Relaxed surfaces of TiPdGe (Pnma)

Miller indices refer to the conventional cell with roughly a = 6.4 Å, b = 3.8 Å, c = 7.6 Å. A slab's termination, or an adsorbate's site, needn't be the most stable one. Unless it was free, the lattice is the bulk crystal's, which may come from another functional.

A (210) slab (12 Ge, 12 Pd and 12 Ti atoms), relaxed in r2SCAN:
36
Lattice="7.5506 0 0 0 10.0003 0 0 0 20.7762" pbc="T T F"
Ge 0.921 0.297 7.331
Ge 2.855 5.297 7.331
Ti 2.348 2.758 7.695
Ti 1.427 7.758 7.695
Pd 0.496 4.922 7.991
Pd 3.279 9.922 7.991
Ge 4.758 1.874 8.098
Pd 7.15 2.248 8.136
Ge 6.568 6.874 8.098
Pd 4.176 7.249 8.136
Ti 5.139 4.484 8.375
Ti 6.187 9.484 8.375
Ge 0.915 3.274 9.909
Ge 2.861 8.274 9.909
Ti 1.438 0.631 10.03
Ti 2.337 5.631 10.03
Pd 3.322 2.709 10.147
Pd 0.453 7.709 10.147
Pd 4.229 0.246 10.629
Pd 7.097 5.246 10.629
Ti 6.113 2.325 10.746
Ti 5.213 7.325 10.746
Ge 4.69 4.681 10.867
Ge 6.636 9.682 10.867
Ti 1.363 3.472 12.402
Ti 2.412 8.472 12.402
Pd 0.4 0.707 12.64
Pd 3.375 5.707 12.64
Ge 2.792 1.082 12.678
Ge 0.983 6.082 12.678
Pd 4.272 3.034 12.785
Pd 7.054 8.034 12.785
Ti 5.203 0.198 13.081
Ti 6.123 5.198 13.081
Ge 6.63 2.658 13.445
Ge 4.696 7.658 13.445

A (210) slab with H added as an adsorbate (12 Ge, 1 H, 12 Pd and 12 Ti atoms), relaxed in r2SCAN with the first 18 atoms held:
37
Lattice="7.5506 0 0 0 10.0003 0 0 0 20.7762" pbc="T T F"
Ge 0.921 0.297 6.081
Ge 2.855 5.297 6.081
Ti 2.348 2.758 6.445
Ti 1.427 7.758 6.445
Pd 0.496 4.922 6.741
Pd 3.279 9.922 6.741
Ge 4.758 1.874 6.848
Ge 6.568 6.874 6.848
Pd 7.15 2.248 6.886
Pd 4.176 7.249 6.886
Ti 5.139 4.484 7.125
Ti 6.187 9.484 7.125
Ge 0.915 3.274 8.659
Ge 2.861 8.274 8.659
Ti 1.438 0.631 8.78
Ti 2.337 5.631 8.78
Pd 3.322 2.709 8.897
Pd 0.453 7.709 8.897
Pd 7.075 5.232 9.339
Pd 4.25 0.233 9.358
Ti 6.135 2.303 9.514
Ti 5.213 7.326 9.503
Ge 4.68 4.679 9.617
Ge 6.655 9.68 9.648
Ti 1.356 3.479 11.139
Ti 2.392 8.52 11.183
Ge 2.793 1.13 11.347
Ge 0.967 6.085 11.347
Pd 3.37 5.749 11.382
Pd 0.389 0.72 11.497
Pd 4.28 3.068 11.543
Pd 7.065 8.047 11.627
Ti 5.191 0.235 11.833
Ti 6.113 5.224 11.819
Ge 6.629 2.704 12.215
Ge 4.691 7.695 12.192
H 0.813 9.114 12.294

A (210) slab with H added as an adsorbate (12 Ge, 1 H, 12 Pd and 12 Ti atoms), relaxed in r2SCAN with the first 18 atoms held:
37
Lattice="7.5506 0 0 0 10.0003 0 0 0 20.7762" pbc="T T F"
Ge 0.921 0.297 6.081
Ge 2.855 5.297 6.081
Ti 2.348 2.758 6.445
Ti 1.427 7.758 6.445
Pd 0.496 4.922 6.741
Pd 3.279 9.922 6.741
Ge 4.758 1.874 6.848
Ge 6.568 6.874 6.848
Pd 7.15 2.248 6.886
Pd 4.176 7.249 6.886
Ti 5.139 4.484 7.125
Ti 6.187 9.484 7.125
Ge 0.915 3.274 8.659
Ge 2.861 8.274 8.659
Ti 1.438 0.631 8.78
Ti 2.337 5.631 8.78
Pd 3.322 2.709 8.897
Pd 0.453 7.709 8.897
Pd 4.25 0.234 9.335
Pd 7.086 5.235 9.376
Ti 6.106 2.319 9.489
Ti 5.202 7.308 9.497
Ge 4.666 4.688 9.629
Ge 6.643 9.676 9.618
Ti 2.403 8.489 11.127
Ti 1.379 3.504 11.168
Pd 0.431 0.718 11.368
Ge 2.825 1.113 11.351
Ge 0.977 6.1 11.396
Pd 3.375 5.726 11.489
Pd 7.046 8.048 11.542
Pd 4.258 3.078 11.65
Ti 5.223 0.252 11.821
Ti 6.091 5.217 11.84
Ge 6.657 2.662 12.166
Ge 4.682 7.74 12.168
H 4.241 4.611 12.633
